Relaxed point defects in Mo3N2 (R-3m)

Each is one defect in a periodic cell, named by the atoms that it adds and removes. Nearby atoms may have rearranged, and its site needn't be the most stable one. Unless it was free, the lattice is the bulk crystal's, which may come from another functional.

Mg in place of one N atom (MgMo48N31), relaxed in r2SCAN:
80
Lattice="5.7016 -3.2918 -7.9598 0 6.5836 -7.9598 5.7016 3.2918 7.9598" pbc="T T T"
Mo 5.708 3.344 -13.103
Mo 7.518 4.006 -11.179
Mo 3.914 4.061 -11.05
Mo 5.686 1.651 -10.784
Mg 5.771 4.099 -9.593
N 5.701 -1.636 -9.394
N 4.289 0.853 -9.416
N 7.104 0.856 -9.429
N 2.791 3.268 -9.396
N 8.593 3.274 -9.369
N 4.291 5.656 -9.43
N 1.417 5.759 -9.417
N 9.984 5.752 -9.431
N 7.122 5.695 -9.347
Mo 4.301 -0.778 -7.958
Mo 7.108 -0.775 -7.962
Mo 2.845 1.656 -7.95
Mo 8.521 1.654 -7.95
Mo 2.876 6.514 -7.972
Mo 8.579 6.512 -7.961
Mo 5.721 1.629 -7.946
Mo 1.426 4.145 -7.933
Mo 4.061 4.059 -7.871
Mo 9.987 4.161 -7.931
Mo 11.382 6.576 -7.946
Mo 7.371 4.078 -7.823
N 5.703 0.035 -6.517
N 4.265 2.452 -6.489
N 7.143 2.453 -6.469
N 2.817 4.92 -6.475
N 5.709 4.929 -6.508
N 8.613 4.939 -6.436
Mo 4.277 -0.787 -5.183
Mo 7.132 -0.795 -5.189
Mo 2.907 6.569 -5.206
Mo 8.523 6.593 -5.182
Mo 2.839 1.638 -5.133
Mo 8.575 1.637 -5.13
Mo 5.704 1.662 -5.127
Mo 1.415 4.116 -5.109
Mo 4.295 4.105 -5.116
Mo 7.126 4.113 -5.103
Mo 10.01 4.111 -5.107
Mo 5.71 6.56 -5.148
Mo 2.832 0.02 -2.815
Mo 5.706 -0.035 -2.845
Mo 8.56 0.017 -2.813
Mo 7.126 2.447 -2.804
Mo 1.426 2.465 -2.796
Mo 4.277 2.45 -2.806
Mo 9.969 2.462 -2.789
Mo 2.867 4.895 -2.787
Mo 5.7 4.903 -2.787
Mo 8.531 4.894 -2.793
Mo 4.355 7.397 -2.789
Mo 7.039 7.403 -2.791
N 5.699 1.607 -1.499
N 2.86 1.642 -1.416
N 8.545 1.639 -1.405
N 4.281 4.087 -1.422
N 7.123 4.081 -1.432
N 5.701 6.538 -1.365
Mo 5.682 0.074 -0.009
Mo 4.336 2.448 0.021
Mo 7.067 2.446 0.018
Mo 5.72 4.857 0.022
N 1.445 0.838 1.385
N 4.292 0.836 1.42
N 7.117 0.818 1.412
N 9.965 0.852 1.419
N 2.883 3.289 1.441
N 8.524 3.29 1.44
N 5.7 3.26 1.513
N 4.285 5.767 1.459
N 7.123 5.773 1.473
N 5.709 8.25 1.492
Mo 7.141 2.459 2.847
Mo 5.703 4.936 2.822
Mo 4.262 2.458 2.854
Mo 5.7 3.313 5.152

Fe in place of one Mo atom (FeMo47N32, net moment 2.6 μB), relaxed in r2SCAN:
80
Lattice="5.7016 -3.2918 -7.9598 0 6.5836 -7.9598 5.7016 3.2918 7.9598" pbc="T T T"
Mo 5.702 3.292 -15.848
Fe 5.702 3.292 -13.062
Mo 5.702 1.658 -10.788
Mo 4.287 4.109 -10.788
Mo 7.116 4.109 -10.788
N 5.702 -1.632 -9.416
N 4.278 0.834 -9.431
N 7.125 0.834 -9.431
N 2.862 3.288 -9.431
N 5.702 3.292 -9.359
N 8.542 3.288 -9.431
N 1.437 5.754 -9.416
N 4.285 5.753 -9.431
N 7.118 5.753 -9.431
N 9.966 5.754 -9.416
Mo 4.302 -0.798 -7.956
Mo 7.102 -0.798 -7.956
Mo 2.855 1.648 -7.963
Mo 5.702 1.606 -7.966
Mo 8.548 1.648 -7.963
Mo 1.459 4.125 -7.956
Mo 4.242 4.135 -7.966
Mo 7.161 4.135 -7.966
Mo 9.944 4.125 -7.956
Mo 2.859 6.549 -7.956
Mo 8.544 6.549 -7.956
Mo 5.702 6.579 -7.963
N 5.702 -0.018 -6.487
N 4.278 2.47 -6.512
N 7.125 2.47 -6.512
N 2.835 4.947 -6.487
N 5.702 4.935 -6.512
N 8.568 4.947 -6.487
Mo 5.702 1.644 -5.152
Mo 4.275 4.115 -5.152
Mo 7.128 4.115 -5.152
Mo 4.279 -0.854 -5.144
Mo 7.124 -0.854 -5.144
Mo 2.851 1.646 -5.146
Mo 8.552 1.646 -5.146
Mo 1.4 4.133 -5.144
Mo 10.003 4.133 -5.144
Mo 2.822 6.597 -5.144
Mo 5.702 6.584 -5.146
Mo 8.581 6.597 -5.144
Mo 2.851 0.002 -2.814
Mo 5.702 0.001 -2.821
Mo 8.552 0.002 -2.814
Mo 1.428 2.468 -2.814
Mo 4.277 2.469 -2.813
Mo 7.126 2.469 -2.813
Mo 9.976 2.468 -2.814
Mo 2.852 4.937 -2.821
Mo 5.702 4.937 -2.813
Mo 8.552 4.937 -2.821
Mo 4.278 7.405 -2.814
Mo 7.125 7.405 -2.814
N 5.702 1.646 -1.451
N 4.276 4.115 -1.451
N 7.127 4.115 -1.451
N 2.849 1.645 -1.442
N 8.555 1.645 -1.442
N 5.702 6.586 -1.442
Mo 4.29 2.477 0
Mo 7.114 2.477 0
Mo 5.702 4.922 0
N 1.426 0.824 1.397
N 9.977 0.824 1.397
N 5.702 8.228 1.397
N 4.274 0.819 1.461
N 7.129 0.819 1.461
N 2.846 3.292 1.461
N 5.702 3.292 1.461
N 8.557 3.292 1.461
N 4.274 5.765 1.461
N 7.129 5.765 1.461
Mo 4.278 2.47 2.816
Mo 7.125 2.47 2.816
Mo 5.702 4.936 2.816
Mo 5.702 3.292 5.179

Fe in place of one N atom (FeMo48N31), relaxed in r2SCAN:
80
Lattice="5.7016 -3.2918 -7.9598 0 6.5836 -7.9598 5.7016 3.2918 7.9598" pbc="T T T"
Mo 5.702 3.292 -13.118
Mo 5.702 1.595 -10.82
Mo 4.232 4.14 -10.82
Mo 7.171 4.14 -10.82
N 5.702 -1.654 -9.413
N 4.272 0.799 -9.435
N 7.131 0.799 -9.435
N 2.828 3.3 -9.435
N 8.575 3.3 -9.435
N 1.419 5.765 -9.413
N 4.257 5.776 -9.435
N 7.146 5.776 -9.435
N 9.984 5.765 -9.413
Fe 5.702 3.292 -9.131
Mo 5.702 1.448 -7.955
Mo 4.105 4.214 -7.955
Mo 7.299 4.214 -7.955
N 4.245 2.451 -6.528
N 7.158 2.451 -6.528
N 5.702 4.973 -6.528
N 5.702 -0.069 -6.433
N 2.791 4.972 -6.433
N 8.613 4.972 -6.433
Mo 2.847 1.644 -5.157
Mo 8.556 1.644 -5.157
Mo 5.702 1.656 -5.176
Mo 4.285 4.11 -5.176
Mo 7.118 4.11 -5.176
Mo 5.702 6.588 -5.157
Mo 4.268 -0.828 -5.136
Mo 7.135 -0.828 -5.136
Mo 1.417 4.11 -5.136
Mo 9.986 4.11 -5.136
Mo 2.85 6.593 -5.136
Mo 8.553 6.593 -5.136
Mo 2.83 0.015 -2.813
Mo 5.702 0.001 -2.814
Mo 8.573 0.015 -2.813
Mo 1.428 2.443 -2.813
Mo 9.975 2.443 -2.813
Mo 4.277 2.47 -2.827
Mo 7.126 2.47 -2.827
Mo 2.852 4.937 -2.814
Mo 5.702 4.936 -2.827
Mo 8.551 4.937 -2.814
Mo 4.299 7.417 -2.813
Mo 7.104 7.417 -2.813
N 5.702 1.653 -1.469
N 4.283 4.111 -1.469
N 7.121 4.111 -1.469
N 2.859 1.651 -1.447
N 8.544 1.651 -1.447
N 5.702 6.574 -1.447
Mo 0 0 0.002
Mo 2.846 0.012 0.006
Mo 5.702 0.016 -0.008
Mo 8.557 0.012 0.006
Mo 1.434 2.459 0.006
Mo 4.286 2.475 -0.007
Mo 7.117 2.475 -0.007
Mo 9.97 2.459 0.006
Mo 2.865 4.93 -0.008
Mo 5.702 4.926 -0.007
Mo 8.538 4.93 -0.008
Mo 4.289 7.404 0.006
Mo 7.114 7.404 0.006
N 4.273 0.827 1.449
N 7.13 0.827 1.449
N 2.853 3.287 1.449
N 5.702 3.292 1.442
N 8.55 3.287 1.449
N 4.281 5.761 1.449
N 7.122 5.761 1.449
N 1.433 0.827 1.462
N 9.971 0.827 1.462
N 5.702 8.221 1.462
Mo 4.281 2.472 2.807
Mo 7.122 2.472 2.807
Mo 5.702 4.932 2.807
Mo 5.702 3.292 5.148
